Relaxed surfaces of Ba3PdCd3 (Imm2)

Miller indices refer to the conventional cell with roughly a = 4.5 Å, b = 5.0 Å, c = 21.4 Å. A slab's termination, or an adsorbate's site, needn't be the most stable one. Unless it was free, the lattice is the bulk crystal's, which may come from another functional.

A (001) slab (3 Ba, 3 Cd and 1 Pd atoms), relaxed in r2SCAN with the first 3 atoms held:
7
Lattice="4.6612 0 0 0 5.0626 0 0 0 23.4063" pbc="T T F"
Cd 2.331 0 10.621
Ba 0 2.531 11.955
Pd 2.331 0 13.361
Ba 0 0 7.894
Cd 2.331 2.531 9.028
Cd 2.331 2.531 14.573
Ba 0 0 15.49
